Relaxed crystal structures

Li2Ti2Sb2O (I4/mmm), relaxed in r2SCAN:
{"group": "I4/mmm", "cell": {"a": 4.092, "c": 14.972}, "sites": [["Li", "4e", 0, 0, 0.1725], ["Ti", "4c", 0, 0.5, 0], ["Sb", "4e", 0, 0, 0.3632], ["O", "2a", 0, 0, 0]]}
